Relaxed structures from a DFT study of these cases:
- the reaction Ni(Me2amd)* + Cl* + H(Me2amd)(g) → Ni(Me2amd)2* + HCl(g) (Me2amd = N,N'-dimethylacetamidinate) at a top Ni atom (originally bonded to 5 Cl) on NiCl2(10-14)
- the reaction Ni(Me2amd)2* → Ni vacancy + Ni(Me2amd)2(g) (Me2amd = N,N'-dimethylacetamidinate) at a top Ni atom (originally bonded to 5 Cl) on NiCl2(10-14)
- a top Ni atom (originally bonded to 5 Cl) carrying 2 Me2amd (the surface has 2 Cl fewer; Me2amd = N,N'-dimethylacetamidinate) on NiCl2(10-14)
- a top Ni atom (originally bonded to 5 Cl) carrying 1 Me2amd (the surface has 1 Cl fewer; Me2amd = N,N'-dimethylacetamidinate) on NiCl2(10-14)
- the etch reaction NiCl2(s) + 2 H(Me2amd)(g) → Ni(Me2amd)2(g) + 2 HCl(g) (Me2amd = N,N'-dimethylacetamidinate) of bulk NiCl2 (R-3m)
- the reaction Ni* + 2 Cl* + 2 H(Me2amd)(g) → Ni vacancy + Ni(Me2amd)2(g) + 2 HCl(g) (Me2amd = N,N'-dimethylacetamidinate) at a top Ni atom (originally bonded to 5 Cl) on NiCl2(10-14)
- the reaction Ni* + 2 Cl* → Ni vacancy + NiCl2(g) at a top Ni atom (originally bonded to 5 Cl) on NiCl2(10-14)

They can include metastable forms and reference structures, such as a clean host or a free molecule. Learned potentials proposed many of the starting structures, and made any amorphous part.

A slab (C8Cl46H18N4Ni24, net moment 48 μB), relaxed in r2SCAN+rVV10 with the first 18 atoms held:
100
Lattice="12.4831 0 0 -4.6805 11.5724 0 0 0 27.5" pbc="T T F"
Cl 9.55 1.821 6
Cl 6.689 3.749 6
Cl 3.828 5.678 6
Cl 0.968 7.607 6
Cl -1.893 9.536 6
Cl 7.73 11.464 6
Cl 4.924 1.132 6.312
Cl 2.064 3.06 6.312
Cl -0.797 4.989 6.312
Cl 8.825 6.918 6.312
Cl 5.965 8.847 6.312
Cl 3.104 10.775 6.312
Ni 7.295 1.563 6.384
Ni 4.435 3.492 6.384
Ni 1.574 5.42 6.384
Ni -1.287 7.349 6.384
Ni 8.336 9.278 6.384
Ni 5.475 11.207 6.384
Ni 4.859 1.041 8.706
Cl 7.226 1.448 8.706
Ni 2.01 2.984 8.719
Cl 4.38 3.383 8.697
Ni -0.844 4.926 8.735
Cl 1.524 5.327 8.692
Ni 8.781 6.85 8.744
Cl -1.347 7.272 8.694
Cl 3.557 8.336 8.743
Ni 5.911 8.757 8.714
Cl 8.261 9.196 8.699
Cl 0.677 10.274 8.745
Ni 3.04 10.674 8.693
Cl 5.396 11.103 8.703
Cl 2.495 0.646 8.786
Cl -0.347 2.594 8.828
Cl 6.441 6.433 8.814
Cl 9.298 4.529 8.855
Cl 4.836 0.973 11.081
Cl 2.043 2.956 11.087
Cl -0.804 4.952 11.105
Cl 8.765 6.891 11.129
Ni 3.509 8.264 11.124
Cl 5.85 8.733 11.097
Ni 0.631 10.21 11.122
Cl 2.991 10.581 11.068
Ni 2.476 0.629 11.181
Ni -0.325 2.626 11.235
Cl 4.064 5.959 11.234
Ni 6.431 6.42 11.231
Cl 1.138 7.871 11.183
Cl -1.735 9.85 11.244
Ni 9.331 4.567 11.289
Cl 0.101 0.261 11.379
Cl 6.997 4.136 11.421
Cl 9.816 2.235 11.483
H 7.409 1.187 12.554
H 5.215 10.59 13.084
Ni 1.08 7.785 13.503
Cl 2.585 0.633 13.593
C 7.181 1.172 13.617
Cl -0.104 2.747 13.578
Cl 9.473 4.756 13.644
Ni 4.028 5.906 13.553
Cl 6.348 6.534 13.642
Cl 3.432 8.246 13.551
Ni -1.742 9.83 13.566
Cl 0.624 10.143 13.553
Ni 0.148 0.421 13.714
H 6.095 1.227 13.73
Ni 9.912 2.392 13.93
Ni 7.13 4.225 13.852
H 7.521 0.213 14.017
Cl 4.719 3.796 14.033
Cl 1.748 5.639 13.966
Cl -1.171 7.627 13.988
N 7.828 2.317 14.236
Cl 8.517 9.739 14.158
C 5.359 10.713 14.156
N 10.68 0.436 14.387
H 5.945 9.861 14.515
H 4.376 10.671 14.633
C 7.524 2.531 15.568
C 10.737 0.835 15.718
N 7.351 3.787 15.826
N 10.461 2.09 15.86
H 7.944 0.544 16.242
H 6.281 1.075 16.477
C 7.326 1.397 16.521
H 7.065 10.676 16.474
C 6.382 11.452 16.822
H 10.197 3.817 16.962
C 10.586 2.81 17.106
C 7.032 4.336 17.116
H 5.948 4.461 17.21
H 7.488 5.323 17.206
H 5.469 10.951 17.162
H -0.849 2.895 17.412
H 7.543 1.684 17.549
H 11.499 0.394 17.677
H 10.029 2.333 17.919
H 7.379 3.716 17.948

A slab (C8Cl46H18N4Ni24, net moment 48 μB), relaxed in r2SCAN+rVV10 with the first 18 atoms held:
100
Lattice="12.4831 0 0 -4.6805 11.5724 0 0 0 27.5" pbc="T T F"
Cl 9.55 1.821 6
Cl 6.689 3.749 6
Cl 3.828 5.678 6
Cl 0.968 7.607 6
Cl -1.893 9.536 6
Cl 7.73 11.464 6
Cl 4.924 1.132 6.312
Cl 2.064 3.06 6.312
Cl -0.797 4.989 6.312
Cl 8.825 6.918 6.312
Cl 5.965 8.847 6.312
Cl 3.104 10.775 6.312
Ni 7.295 1.563 6.384
Ni 4.435 3.492 6.384
Ni 1.574 5.42 6.384
Ni -1.287 7.349 6.384
Ni 8.336 9.278 6.384
Ni 5.475 11.207 6.384
Ni 4.859 1.042 8.706
Cl 7.226 1.448 8.706
Ni 2.01 2.983 8.719
Cl 4.38 3.383 8.697
Ni -0.843 4.926 8.735
Cl 1.524 5.327 8.691
Ni 8.782 6.85 8.744
Cl -1.346 7.272 8.694
Cl 3.558 8.337 8.743
Ni 5.911 8.757 8.714
Cl 8.262 9.196 8.699
Cl 0.678 10.275 8.745
Ni 3.041 10.675 8.693
Cl 5.397 11.103 8.703
Cl 2.495 0.645 8.786
Cl -0.347 2.593 8.827
Cl 6.441 6.433 8.814
Cl 9.298 4.529 8.855
Cl 4.836 0.973 11.082
Cl 2.042 2.956 11.087
Cl -0.803 4.951 11.105
Cl 8.765 6.89 11.129
Ni 3.509 8.264 11.123
Cl 5.851 8.731 11.097
Ni 0.631 10.21 11.123
Cl 2.991 10.582 11.069
Ni 2.476 0.629 11.18
Ni -0.326 2.625 11.235
Cl 4.064 5.959 11.232
Ni 6.431 6.419 11.23
Cl 1.139 7.871 11.183
Cl -1.735 9.85 11.243
Ni 9.332 4.566 11.289
Cl 0.102 0.26 11.377
Cl 6.997 4.135 11.419
Cl 9.815 2.234 11.482
H 7.408 1.19 12.551
H 5.22 10.582 13.086
Ni 1.08 7.784 13.502
Cl 2.583 0.632 13.594
C 7.186 1.169 13.615
Cl -0.103 2.746 13.577
Cl 9.471 4.754 13.644
Ni 4.028 5.905 13.552
Cl 6.347 6.534 13.642
Cl 3.432 8.246 13.551
Ni -1.742 9.828 13.565
Cl 0.624 10.142 13.553
Ni 0.15 0.419 13.713
H 6.1 1.218 13.734
Ni 7.128 4.224 13.85
Ni 9.911 2.392 13.929
H 7.533 0.211 14.011
Cl 4.719 3.793 14.026
Cl 1.749 5.638 13.965
Cl -1.17 7.624 13.986
N 7.829 2.316 14.234
Cl 8.519 9.734 14.154
C 5.363 10.709 14.157
N 10.683 0.433 14.386
H 5.949 9.859 14.52
H 4.38 10.669 14.635
C 7.518 2.53 15.565
C 10.739 0.834 15.716
N 7.346 3.785 15.825
N 10.46 2.088 15.858
H 7.972 0.566 16.285
H 6.279 1.035 16.403
C 7.306 1.397 16.515
H 7.099 10.698 16.479
C 6.388 11.451 16.82
H 10.166 3.809 16.959
C 10.58 2.812 17.102
C 7.014 4.319 17.12
H 5.483 10.92 17.134
H 7.32 5.365 17.16
H 5.932 4.28 17.284
H -0.855 2.921 17.397
H 7.442 1.702 17.551
H 11.472 0.397 17.688
H 10.041 2.324 17.921
H 7.506 3.786 17.94

A slab (C8Cl46H18N4Ni24, net moment 48 μB), relaxed in r2SCAN+rVV10 with the first 18 atoms held:
100
Lattice="12.4831 0 0 -4.6805 11.5724 0 0 0 27.5" pbc="T T F"
Cl 9.55 1.821 6
Cl 6.689 3.749 6
Cl 3.828 5.678 6
Cl 0.968 7.607 6
Cl -1.893 9.536 6
Cl 7.73 11.464 6
Cl 4.924 1.132 6.312
Cl 2.064 3.06 6.312
Cl -0.797 4.989 6.312
Cl 8.825 6.918 6.312
Cl 5.965 8.847 6.312
Cl 3.104 10.775 6.312
Ni 7.295 1.563 6.384
Ni 4.435 3.492 6.384
Ni 1.574 5.42 6.384
Ni -1.287 7.349 6.384
Ni 8.336 9.278 6.384
Ni 5.475 11.207 6.384
Ni 4.859 1.041 8.707
Cl 7.225 1.447 8.706
Ni 2.01 2.983 8.721
Cl 4.379 3.383 8.697
Ni -0.842 4.925 8.736
Cl 1.522 5.327 8.692
Ni 8.784 6.851 8.743
Cl -1.346 7.274 8.693
Cl 3.558 8.337 8.741
Ni 5.912 8.759 8.713
Cl 8.262 9.197 8.699
Cl 0.677 10.274 8.746
Ni 3.041 10.674 8.692
Cl 5.396 11.106 8.703
Cl 2.496 0.644 8.788
Cl -0.345 2.591 8.83
Cl 6.443 6.432 8.814
Cl 9.304 4.529 8.854
Cl 4.838 0.974 11.083
Cl 2.042 2.958 11.089
Cl -0.802 4.952 11.108
Cl 8.769 6.891 11.127
Ni 3.51 8.263 11.122
Cl 5.851 8.734 11.096
Ni 0.63 10.21 11.123
Cl 2.99 10.58 11.067
Ni 2.479 0.63 11.183
Ni -0.323 2.626 11.238
Cl 4.063 5.958 11.23
Ni 6.434 6.42 11.226
Cl 1.14 7.869 11.186
Cl -1.734 9.849 11.248
Ni 9.335 4.567 11.289
Cl 0.106 0.259 11.382
Cl 7.002 4.134 11.413
Cl 9.82 2.233 11.487
H 7.409 1.172 12.573
H 5.141 10.662 13.05
Ni 4.028 5.908 13.55
Ni 1.083 7.784 13.506
Cl 2.589 0.635 13.594
C 7.185 1.166 13.637
Cl -0.1 2.748 13.585
Cl 9.471 4.754 13.645
Cl 6.352 6.534 13.634
Cl 3.437 8.244 13.551
Ni -1.739 9.831 13.571
Cl 0.629 10.143 13.552
Ni 0.154 0.421 13.716
H 6.099 1.221 13.754
Ni 7.127 4.222 13.839
Ni 9.916 2.392 13.935
H 7.527 0.21 14.044
Cl 4.714 3.794 14.011
Cl 1.753 5.641 13.988
Cl -1.167 7.628 13.99
C 5.348 10.725 14.117
N 7.832 2.318 14.243
Cl 8.525 9.745 14.179
N 10.684 0.435 14.376
H 5.954 9.855 14.388
H 4.397 10.654 14.649
C 7.525 2.544 15.574
C 10.748 0.823 15.71
N 7.325 3.799 15.813
N 10.464 2.075 15.863
H 7.925 0.548 16.234
H 6.636 10.453 16.425
H 6.305 1.142 16.603
C 7.362 1.424 16.551
C 6.443 11.451 16.812
C 10.622 2.794 17.1
H -0.888 3.296 17.118
C 6.97 4.364 17.085
H 5.898 4.586 17.095
H 9.859 3.571 17.156
H 7.502 5.308 17.222
H 12.026 0.23 17.319
H 7.679 1.712 17.553
H 5.652 11.395 17.564
H 7.194 3.709 17.931
H 10.546 2.152 17.983

A slab (C8Cl46H18N4Ni24, net moment 46 μB), relaxed in r2SCAN+rVV10 with the first 18 atoms held:
100
Lattice="12.4831 0 0 -4.6805 11.5724 0 0 0 27.5" pbc="T T F"
Cl 9.55 1.821 6
Cl 6.689 3.749 6
Cl 3.828 5.678 6
Cl 0.968 7.607 6
Cl -1.893 9.536 6
Cl 7.73 11.464 6
Cl 4.924 1.132 6.312
Cl 2.064 3.06 6.312
Cl -0.797 4.989 6.312
Cl 8.825 6.918 6.312
Cl 5.965 8.847 6.312
Cl 3.104 10.775 6.312
Ni 7.295 1.563 6.384
Ni 4.435 3.492 6.384
Ni 1.574 5.42 6.384
Ni -1.287 7.349 6.384
Ni 8.336 9.278 6.384
Ni 5.475 11.207 6.384
Ni 4.863 1.051 8.723
Cl 7.226 1.448 8.704
Ni 2.016 2.993 8.739
Cl 4.384 3.391 8.703
Ni -0.844 4.918 8.715
Cl 1.524 5.332 8.691
Ni 8.777 6.84 8.731
Cl -1.353 7.268 8.692
Cl 3.545 8.335 8.743
Ni 5.905 8.746 8.706
Cl 8.257 9.184 8.702
Ni 3.031 10.675 8.69
Cl 5.393 11.092 8.705
Cl 2.51 0.665 8.823
Cl -0.324 2.591 8.81
Cl 9.287 4.519 8.801
Cl 6.433 6.413 8.795
Cl 0.667 10.283 8.751
Cl 4.862 0.987 11.119
Cl 2.027 2.985 11.131
Cl -0.828 4.945 11.07
Cl 8.754 6.834 11.12
Ni 3.503 8.259 11.122
Cl 5.846 8.699 11.08
Ni 0.62 10.215 11.132
Cl 2.962 10.585 11.065
Ni 2.496 0.659 11.234
Ni -0.351 2.62 11.224
Ni 9.317 4.496 11.212
Cl 4.054 5.943 11.223
Ni 6.422 6.381 11.2
Cl 1.136 7.868 11.188
Cl 9.8 2.189 11.31
Cl -1.728 9.867 11.251
Cl 0.157 0.304 11.419
Cl 6.978 4.072 11.406
H 5.137 11.271 12.444
H 7.32 0.803 13.202
Ni 4.027 5.875 13.538
Ni 1.079 7.773 13.504
C 5.168 10.992 13.494
Cl -0.298 2.82 13.604
Cl 9.495 4.617 13.581
Cl 6.356 6.494 13.608
Cl 3.438 8.215 13.563
Ni -1.764 9.825 13.567
H 5.7 10.04 13.574
Cl 0.636 10.142 13.569
Cl 2.6 0.636 13.658
Ni 0.174 0.502 13.836
Ni 7.117 4.171 13.805
H 4.146 10.841 13.839
Ni 9.922 2.338 13.925
Cl 4.739 3.766 14.044
Cl 1.75 5.613 13.952
Cl -1.171 7.611 13.975
Cl 8.489 9.678 14.053
N 10.572 0.458 14.216
C 7.194 1.123 14.235
H 6.134 1.351 14.388
N 8 2.322 14.456
H 7.457 0.286 14.891
C 10.939 0.117 15.516
N 12.132 0.519 15.814
C 7.911 2.842 15.767
N 7.458 4.041 15.765
H 4.398 10.739 16.041
H 5.848 9.76 16.248
C 5.437 10.769 16.36
H 8.008 5.78 16.734
H 8.017 1.017 16.859
C 7.336 4.93 16.887
H 6.317 5.32 16.912
C 8.336 2.052 16.961
H 9.428 2.055 17.033
C 0.294 0.205 17.064
H -4.037 10.738 17.059
H 1.16 0.854 17.188
H 5.495 11.031 17.416
H 7.571 4.463 17.845
H 12.114 0.341 17.924
H 7.928 2.452 17.887

A slab (C8Cl46H18N4Ni24, net moment 48 μB), relaxed in r2SCAN+rVV10 with the first 18 atoms held:
100
Lattice="12.4831 0 0 -4.6805 11.5724 0 0 0 27.5" pbc="T T F"
Cl 9.55 1.821 6
Cl 6.689 3.749 6
Cl 3.828 5.678 6
Cl 0.968 7.607 6
Cl -1.893 9.536 6
Cl 7.73 11.464 6
Cl 4.924 1.132 6.312
Cl 2.064 3.06 6.312
Cl -0.797 4.989 6.312
Cl 8.825 6.918 6.312
Cl 5.965 8.847 6.312
Cl 3.104 10.775 6.312
Ni 7.295 1.563 6.384
Ni 4.435 3.492 6.384
Ni 1.574 5.42 6.384
Ni -1.287 7.349 6.384
Ni 8.336 9.278 6.384
Ni 5.475 11.207 6.384
Ni 4.866 1.054 8.722
Cl 7.231 1.451 8.702
Ni 2.018 2.993 8.741
Cl 4.386 3.394 8.7
Ni -0.843 4.919 8.726
Cl 1.52 5.331 8.692
Ni 8.776 6.843 8.73
Cl -1.352 7.266 8.692
Cl 3.547 8.337 8.736
Ni 5.906 8.747 8.701
Cl 8.257 9.188 8.698
Cl 0.67 10.287 8.746
Ni 3.033 10.675 8.689
Cl 5.393 11.099 8.705
Cl 2.513 0.669 8.823
Cl -0.335 2.59 8.844
Cl 9.294 4.511 8.831
Cl 6.435 6.414 8.79
Cl 4.875 0.993 11.113
Cl 2.048 2.997 11.127
Cl -0.826 4.948 11.089
Cl 8.756 6.864 11.109
Ni 3.503 8.262 11.117
Cl 5.847 8.706 11.068
Ni 0.627 10.219 11.13
Cl 2.969 10.59 11.061
Ni 2.511 0.665 11.238
Ni 9.316 4.544 11.243
Cl 4.053 5.949 11.216
Ni 6.42 6.395 11.198
Cl 1.137 7.872 11.182
Cl -1.718 9.873 11.249
Ni -0.315 2.635 11.258
Cl 0.172 0.319 11.422
Cl 6.987 4.095 11.404
Cl 9.792 2.191 11.474
H 5.198 11.167 12.448
H 7.296 0.843 13.148
Ni 4.028 5.888 13.534
Ni 1.087 7.781 13.502
C 5.209 10.92 13.506
Cl -0.219 2.835 13.624
Cl 9.472 4.716 13.592
Cl 6.35 6.524 13.599
Cl 3.436 8.222 13.552
Ni -1.746 9.83 13.567
H 5.708 9.954 13.618
Cl 0.651 10.147 13.56
Cl 2.63 0.643 13.652
Ni 9.918 2.328 13.834
Ni 7.115 4.206 13.819
H 4.177 10.815 13.838
Ni 0.204 0.504 13.852
Cl 4.74 3.785 14.042
Cl 1.753 5.624 13.953
Cl -1.155 7.618 13.979
Cl 8.513 9.683 14.059
N 10.624 0.392 14.208
C 7.154 1.135 14.187
H 6.086 1.324 14.339
N 7.933 2.346 14.444
H 7.441 0.287 14.818
C 10.973 0.091 15.514
N 12.15 0.536 15.829
C 7.839 2.834 15.757
N 7.454 4.06 15.783
H 4.426 10.738 16.06
H 5.865 9.739 16.249
C 5.469 10.754 16.367
H 8.029 5.791 16.749
H 7.824 0.981 16.812
C 8.199 1.995 16.941
C 7.384 4.926 16.926
H 9.288 1.932 17.033
H 6.361 5.297 17.025
C 0.285 0.29 17.107
H 1.154 0.937 17.208
H -4.057 10.822 17.178
H 5.543 11.015 17.422
H 12.093 0.488 17.946
H 7.799 2.397 17.868
H 7.685 4.448 17.86

A slab (C8Cl46H18N4Ni24, net moment 46 μB), relaxed in r2SCAN+rVV10 with the first 18 atoms held:
100
Lattice="12.4831 0 0 -4.6805 11.5724 0 0 0 27.5" pbc="T T F"
Cl 9.55 1.821 6
Cl 6.689 3.749 6
Cl 3.828 5.678 6
Cl 0.968 7.607 6
Cl -1.893 9.536 6
Cl 7.73 11.464 6
Cl 4.924 1.132 6.312
Cl 2.064 3.06 6.312
Cl -0.797 4.989 6.312
Cl 8.825 6.918 6.312
Cl 5.965 8.847 6.312
Cl 3.104 10.775 6.312
Ni 7.295 1.563 6.384
Ni 4.435 3.492 6.384
Ni 1.574 5.42 6.384
Ni -1.287 7.349 6.384
Ni 8.336 9.278 6.384
Ni 5.475 11.207 6.384
Ni 4.863 1.052 8.723
Cl 7.225 1.448 8.704
Ni 2.016 2.994 8.738
Cl 4.383 3.392 8.702
Ni -0.844 4.918 8.715
Cl 1.524 5.333 8.691
Ni 8.777 6.839 8.731
Cl -1.352 7.268 8.692
Cl 3.545 8.335 8.742
Ni 5.905 8.746 8.706
Cl 8.257 9.183 8.702
Ni 3.032 10.675 8.69
Cl 5.393 11.092 8.705
Cl 2.51 0.666 8.822
Cl -0.324 2.592 8.81
Cl 9.288 4.519 8.801
Cl 6.432 6.413 8.796
Cl 0.667 10.283 8.751
Cl 4.861 0.988 11.119
Cl 2.026 2.985 11.131
Cl -0.828 4.945 11.071
Cl 8.755 6.833 11.12
Ni 3.502 8.258 11.121
Cl 5.845 8.699 11.081
Ni 0.62 10.216 11.131
Cl 2.962 10.585 11.066
Ni 2.495 0.659 11.233
Ni -0.351 2.62 11.225
Ni 9.318 4.496 11.213
Cl 4.053 5.943 11.223
Ni 6.422 6.381 11.2
Cl 1.136 7.867 11.188
Cl -1.729 9.867 11.249
Cl 9.8 2.19 11.312
Cl 0.155 0.304 11.418
Cl 6.978 4.072 11.409
H 5.116 11.277 12.456
H 7.324 0.809 13.201
Ni 4.024 5.875 13.538
Ni 1.079 7.771 13.503
C 5.166 10.991 13.503
Cl -0.298 2.82 13.605
Cl 9.496 4.617 13.583
Cl 6.357 6.497 13.606
Cl 3.436 8.212 13.564
Ni -1.762 9.823 13.564
H 5.709 10.044 13.567
Cl 0.637 10.144 13.566
Cl 2.599 0.635 13.656
Ni 0.174 0.501 13.835
Ni 7.12 4.174 13.807
Ni 9.923 2.34 13.93
H 4.153 10.828 13.864
Cl 4.741 3.769 14.048
Cl 1.746 5.61 13.952
Cl -1.17 7.611 13.974
Cl 8.491 9.675 14.048
N 10.574 0.459 14.22
C 7.199 1.124 14.235
H 6.138 1.348 14.391
N 8.002 2.324 14.462
H 7.465 0.283 14.886
C 10.942 0.119 15.522
N 12.138 0.514 15.813
C 7.905 2.844 15.772
N 7.458 4.046 15.766
H 4.385 10.795 16.078
H 5.804 9.761 16.221
C 5.433 10.782 16.368
H 7.881 5.845 16.678
H 7.862 1.052 16.918
C 7.316 4.933 16.886
H 9.391 1.923 16.984
C 8.305 2.047 16.969
H 6.264 5.214 16.98
C 0.307 0.206 17.061
H -4.011 10.745 17.052
H 1.165 0.866 17.183
H 5.527 11.017 17.428
H 7.661 4.51 17.831
H 12.129 0.333 17.924
H 7.994 2.516 17.899

A slab (C8Cl46H18N4Ni24, net moment 48 μB), relaxed in r2SCAN+rVV10 with the first 18 atoms held:
100
Lattice="12.4831 0 0 -4.6805 11.5724 0 0 0 27.5" pbc="T T F"
Cl 9.55 1.821 6
Cl 6.689 3.749 6
Cl 3.828 5.678 6
Cl 0.968 7.607 6
Cl -1.893 9.536 6
Cl 7.73 11.464 6
Cl 4.924 1.132 6.312
Cl 2.064 3.06 6.312
Cl -0.797 4.989 6.312
Cl 8.825 6.918 6.312
Cl 5.965 8.847 6.312
Cl 3.104 10.775 6.312
Ni 7.295 1.563 6.384
Ni 4.435 3.492 6.384
Ni 1.574 5.42 6.384
Ni -1.287 7.349 6.384
Ni 8.336 9.278 6.384
Ni 5.475 11.207 6.384
Ni 4.867 1.055 8.721
Cl 7.234 1.452 8.703
Ni 2.018 2.994 8.742
Cl 4.386 3.394 8.7
Ni -0.844 4.918 8.728
Cl 1.52 5.331 8.692
Ni 8.777 6.844 8.73
Cl -1.35 7.264 8.692
Cl 3.546 8.338 8.738
Ni 5.906 8.747 8.702
Cl 8.259 9.189 8.698
Cl 0.671 10.288 8.746
Ni 3.032 10.675 8.69
Cl 5.392 11.098 8.706
Cl 2.512 0.67 8.824
Cl -0.336 2.593 8.845
Cl 9.294 4.511 8.833
Cl 6.435 6.415 8.79
Cl 4.875 0.993 11.112
Cl 2.049 2.999 11.127
Cl -0.826 4.948 11.093
Cl 8.756 6.865 11.109
Ni 3.503 8.262 11.118
Cl 5.848 8.706 11.069
Ni 0.627 10.218 11.131
Cl 2.967 10.589 11.064
Ni 2.511 0.666 11.238
Ni 9.316 4.544 11.244
Cl 4.052 5.95 11.218
Ni 6.42 6.396 11.198
Cl 1.136 7.871 11.183
Cl -1.717 9.874 11.25
Ni -0.315 2.636 11.26
Cl 0.172 0.322 11.422
Cl 6.986 4.096 11.406
Cl 9.79 2.191 11.477
H 5.189 11.173 12.451
H 7.295 0.839 13.168
Ni 4.027 5.889 13.536
Ni 1.087 7.782 13.504
C 5.208 10.92 13.508
Cl -0.218 2.835 13.627
Cl 9.471 4.719 13.593
Cl 6.349 6.525 13.599
Cl 3.435 8.222 13.554
Ni -1.744 9.832 13.568
H 5.71 9.955 13.613
Cl 0.651 10.147 13.563
Cl 2.63 0.643 13.652
Ni 9.92 2.328 13.838
Ni 7.115 4.205 13.82
H 4.178 10.812 13.846
Ni 0.204 0.504 13.853
Cl 4.741 3.786 14.043
Cl 1.753 5.624 13.955
Cl -1.154 7.619 13.98
Cl 8.516 9.683 14.057
N 10.624 0.392 14.21
C 7.159 1.136 14.206
H 6.092 1.323 14.364
N 7.938 2.35 14.452
H 7.452 0.291 14.84
C 10.974 0.089 15.515
N 12.151 0.532 15.83
C 7.85 2.845 15.763
N 7.456 4.068 15.783
H 4.418 10.76 16.076
H 5.841 9.732 16.224
C 5.467 10.752 16.366
H 8.019 5.818 16.723
H 7.787 1.019 16.861
C 8.222 2.013 16.948
C 7.388 4.946 16.917
H 9.309 1.892 16.987
H 6.361 5.304 17.025
C 0.286 0.286 17.109
H 1.158 0.931 17.208
H -4.058 10.818 17.181
H 5.562 10.993 17.424
H 12.096 0.488 17.948
H 7.891 2.456 17.884
H 7.707 4.483 17.854

A slab (C8Cl46H18N4Ni24, net moment 46 μB), relaxed in r2SCAN+rVV10 with the first 18 atoms held:
100
Lattice="12.4831 0 0 -4.6805 11.5724 0 0 0 27.5" pbc="T T F"
Cl 9.55 1.821 6
Cl 6.689 3.749 6
Cl 3.828 5.678 6
Cl 0.968 7.607 6
Cl -1.893 9.536 6
Cl 7.73 11.464 6
Cl 4.924 1.132 6.312
Cl 2.064 3.06 6.312
Cl -0.797 4.989 6.312
Cl 8.825 6.918 6.312
Cl 5.965 8.847 6.312
Cl 3.104 10.775 6.312
Ni 7.295 1.563 6.384
Ni 4.435 3.492 6.384
Ni 1.574 5.42 6.384
Ni -1.287 7.349 6.384
Ni 8.336 9.278 6.384
Ni 5.475 11.207 6.384
Ni 4.845 1.037 8.72
Cl 7.208 1.452 8.706
Cl -0.346 2.559 8.676
Ni 2.006 2.97 8.71
Cl 4.36 3.38 8.71
Ni -0.857 4.91 8.685
Cl 1.515 5.312 8.692
Ni 8.782 6.836 8.747
Cl -1.347 7.257 8.695
Ni 5.918 8.758 8.73
Cl 8.27 9.181 8.703
Cl 0.675 10.276 8.743
Ni 3.037 10.68 8.702
Cl 5.397 11.101 8.701
Cl 2.484 0.642 8.79
Cl 9.28 4.517 8.801
Cl 6.443 6.427 8.828
Cl 3.566 8.343 8.769
Ni -0.417 2.499 10.983
Cl -0.822 4.865 11.039
Cl 4.783 0.966 11.106
Cl 1.923 2.915 11.117
Cl 8.794 6.803 11.147
Cl 5.889 8.738 11.112
Ni 0.616 10.209 11.122
Cl 2.977 10.614 11.07
Ni 2.414 0.581 11.21
Ni 9.314 4.462 11.237
Ni 6.451 6.411 11.241
Cl 1.168 7.878 11.207
Ni 3.544 8.312 11.157
Cl -1.747 9.816 11.184
Cl 9.817 2.176 11.265
Cl 4.082 5.987 11.282
Cl 0.053 0.249 11.351
Cl 6.979 4.09 11.425
H 7.145 0.939 12.78
H -0.1 3.668 13.086
Ni 1.121 7.86 13.523
Ni -1.849 9.716 13.495
Cl 0.534 10.144 13.546
Cl 2.407 0.515 13.611
Ni 4.108 6 13.602
Cl 3.507 8.362 13.563
Cl 9.554 4.447 13.652
Cl 6.427 6.495 13.653
Ni 12.364 0.139 13.792
C 7.019 1.075 13.85
Ni 7.093 4.148 13.836
Cl -1.142 7.536 13.936
Cl 8.41 9.437 13.881
Cl 5.274 11.496 13.882
Ni 9.761 2.161 13.981
H 5.957 1.243 14.055
C 0.019 3.315 14.108
Cl 4.702 3.84 14.079
Cl 1.859 5.77 14.075
H 7.344 0.159 14.347
N -0.76 2.098 14.327
N 7.792 2.244 14.254
H 1.083 3.12 14.274
H -0.292 4.145 14.749
C 7.697 2.544 15.621
C -0.641 1.69 15.669
N 12.265 0.483 15.765
N 7.419 3.789 15.802
H 8.499 0.691 16.307
H 10.881 3.43 16.454
C 7.844 1.485 16.667
C -0.967 2.615 16.803
H 6.866 1.041 16.877
H 6.931 10.543 17.021
H -3.811 10.767 16.956
C 7.72 11.3 16.98
C 7.288 4.458 17.067
H 6.308 4.939 17.106
H 8.04 5.249 17.139
H -0.055 3.053 17.218
H 8.237 1.888 17.599
H 11.006 2.083 17.605
H -0.124 0.346 17.88
H 7.384 3.79 17.926
